Relaxed structures: P42/mnm RuO2(101) on R-3m LiRhO2(0001)

2 cells of RuO2(101) on 6 of LiRhO2(0001), with [10-1] along [10-10]; the film is strained by +1.9% and −3.5% in the plane and +0.4% along its normal. The learned potential PET-MAD placed the film on the substrate, for up to three pairs of terminations. DFT then relaxed up to 6 Å on each side of the interface, with the rest of the substrate held and the rest of the film rigid, and the same atoms of each slab alone.

The interface (24 Li, 88 O, 24 Rh and 20 Ru atoms), relaxed in r2SCAN+rVV10:
156
Lattice="0 5.2556 0 -9.1029 0 0 0 0 44.8" pbc="T T F"
Li -6.068 3.55 6.834
Li -3.034 3.55 6.834
Li 0 3.55 6.834
O -7.587 2.678 7.606
O -4.553 2.678 7.606
O -1.518 2.678 7.606
O -6.07 5.221 7.677
O -3.035 5.221 7.677
O -0.001 5.221 7.677
Rh -6.07 1.746 8.696
Rh -3.036 1.746 8.696
Rh -0.002 1.746 8.696
Rh -7.587 4.392 8.767
Rh -4.553 4.392 8.767
Rh -1.519 4.392 8.767
O -7.589 0.913 9.8
O -4.554 0.913 9.8
O -1.52 0.913 9.8
O -6.07 3.472 9.832
O -3.035 3.472 9.832
O -0.001 3.472 9.832
Li -7.582 2.633 11.045
Li -4.548 2.633 11.045
Li -1.514 2.633 11.045
Li -9.098 5.253 11.062
Li -6.063 5.253 11.062
Li -3.029 5.253 11.062
O -6.069 1.752 12.28
O -3.034 1.752 12.28
O 0 1.752 12.28
O -7.586 4.38 12.28
O -4.551 4.38 12.28
O -1.517 4.38 12.28
Rh -7.586 0.876 13.366
Rh -4.551 0.876 13.366
Rh -1.517 0.876 13.366
Rh -6.069 3.504 13.366
Rh -3.034 3.504 13.366
Rh 0 3.504 13.366
O -6.069 0 14.451
O -3.034 0 14.451
O 0 0 14.451
O -7.586 2.628 14.451
O -4.551 2.628 14.451
O -1.517 2.628 14.451
Li -6.069 1.752 15.694
Li -3.034 1.752 15.694
Li 0 1.752 15.694
Li -7.586 4.38 15.694
Li -4.551 4.38 15.694
Li -1.517 4.38 15.694
O -7.586 0.876 16.938
O -4.551 0.876 16.938
O -1.517 0.876 16.938
O -6.069 3.504 16.938
O -3.034 3.504 16.938
O 0 3.504 16.938
Rh -6.069 0 18.023
Rh -3.034 0 18.023
Rh 0 0 18.023
Rh -7.586 2.628 18.023
Rh -4.551 2.628 18.023
Rh -1.517 2.628 18.023
O -6.069 1.752 19.108
O -3.034 1.752 19.108
O 0 1.752 19.108
O -7.586 4.38 19.108
O -4.551 4.38 19.108
O -1.517 4.38 19.108
Li -4.538 0.891 20.345
Li -7.606 0.867 20.363
Li -1.511 0.872 20.369
Li -6.066 3.513 20.353
Li -3.028 3.507 20.365
Li -0.013 3.5 20.376
O -0.006 0.012 21.621
O -7.612 2.627 21.623
O -4.544 2.62 21.562
O -1.513 2.655 21.611
O -6.093 5.214 21.589
O -3.018 5.247 21.609
Rh -6.06 1.733 22.646
Rh -3.039 1.761 22.672
Rh -0.02 1.753 22.716
Rh -7.596 4.382 22.708
Rh -4.559 4.365 22.672
Rh -1.514 4.394 22.717
O -7.573 0.893 23.654
O -4.553 0.857 23.675
O -6.068 3.472 23.651
O -3.046 3.509 23.698
O -1.552 0.895 23.762
O -0.004 3.476 23.818
Li -7.388 2.571 24.68
Li -3.181 0.468 24.972
Li -1.752 3.095 25.057
O -2.845 1.889 26.287
O -2.356 4.504 26.308
O -7.453 1.893 26.394
O -6.942 4.51 26.377
Ru -6.138 0.757 27.094
Ru -1.526 0.78 27.107
Ru -8.245 3.43 27.129
Ru -3.712 3.4 27.096
O -5.179 2.405 27.827
O -0.64 2.423 27.838
O -4.619 5.037 27.814
O -0.067 5.05 27.858
O -2.329 1.008 28.844
O -2.927 3.633 28.842
O -6.868 0.992 28.871
O -7.477 3.626 28.888
Ru -6.02 2.6 29.611
Ru -1.488 2.609 29.611
Ru -8.323 5.237 29.627
Ru -3.77 5.236 29.6
O -4.588 1.597 30.384
O -0.047 1.602 30.387
O -5.203 4.226 30.382
O -0.66 4.228 30.39
O -7.484 0.141 31.421
O -2.93 0.143 31.405
O -6.863 2.766 31.414
O -2.321 2.771 31.412
Ru -8.313 1.76 32.173
Ru -3.762 1.76 32.173
Ru -6.038 4.389 32.173
Ru -1.486 4.389 32.173
O -5.232 0.752 32.929
O -0.681 0.752 32.929
O -4.566 3.381 32.929
O -0.015 3.381 32.929
O -7.495 1.913 33.96
O -2.943 1.913 33.96
O -6.857 4.539 33.961
O -2.305 4.539 33.961
Ru -6.059 0.902 34.734
Ru -1.508 0.902 34.734
Ru -8.293 3.53 34.734
Ru -3.742 3.53 34.734
O -5.216 2.522 35.471
O -0.664 2.522 35.471
O -4.583 5.153 35.473
O -0.032 5.153 35.473
O -6.893 1.047 36.523
O -2.341 1.047 36.523
O -7.457 3.675 36.52
O -2.906 3.675 36.52
Ru -5.935 2.69 37.249
Ru -1.383 2.69 37.249
Ru -8.414 0.063 37.251
Ru -3.862 0.063 37.251
O -4.648 1.576 37.977
O -0.096 1.576 37.977
O -5.15 4.202 37.973
O -0.598 4.202 37.973

The strained slab of P42/mnm RuO2(101) alone (40 O and 20 Ru atoms), relaxed in r2SCAN+rVV10:
60
Lattice="0 5.2556 0 -9.1029 0 0 0 0 25.6" pbc="T T F"
O -7.424 1.884 7.006
O -2.873 1.884 7.006
O -6.941 4.512 7.006
O -2.39 4.512 7.006
Ru -6.146 0.761 7.727
Ru -1.595 0.761 7.727
Ru -8.219 3.388 7.727
Ru -3.668 3.388 7.727
O -5.186 2.414 8.46
O -0.635 2.414 8.46
O -4.627 5.043 8.459
O -0.076 5.042 8.459
O -6.882 0.989 9.493
O -2.331 0.989 9.493
O -7.483 3.616 9.493
O -2.932 3.616 9.493
Ru -6.031 2.593 10.238
Ru -1.48 2.593 10.238
Ru -8.334 5.221 10.238
Ru -3.783 5.221 10.238
O -4.599 1.584 11.014
O -0.048 1.584 11.014
O -5.215 4.212 11.014
O -0.664 4.212 11.014
O -7.492 0.122 12.039
O -2.94 0.122 12.039
O -6.873 2.75 12.039
O -2.322 2.75 12.039
Ru -8.32 1.743 12.8
Ru -3.769 1.743 12.8
Ru -6.045 4.371 12.801
Ru -1.493 4.371 12.801
O -5.239 0.735 13.556
O -0.688 0.735 13.556
O -4.573 3.364 13.556
O -0.022 3.364 13.556
O -7.502 1.895 14.588
O -2.95 1.895 14.588
O -6.864 4.521 14.589
O -2.312 4.521 14.589
Ru -6.066 0.885 15.362
Ru -1.514 0.885 15.362
Ru -8.3 3.513 15.362
Ru -3.749 3.513 15.362
O -5.223 2.505 16.099
O -0.671 2.505 16.099
O -4.59 5.135 16.1
O -0.038 5.135 16.1
O -7.464 3.658 17.148
O -2.913 3.658 17.148
O -6.9 1.03 17.151
O -2.348 1.03 17.151
Ru -8.421 0.046 17.878
Ru -3.869 0.046 17.878
Ru -5.942 2.673 17.877
Ru -1.39 2.673 17.877
O -4.655 1.559 18.604
O -0.103 1.559 18.604
O -5.157 4.184 18.6
O -0.605 4.184 18.6
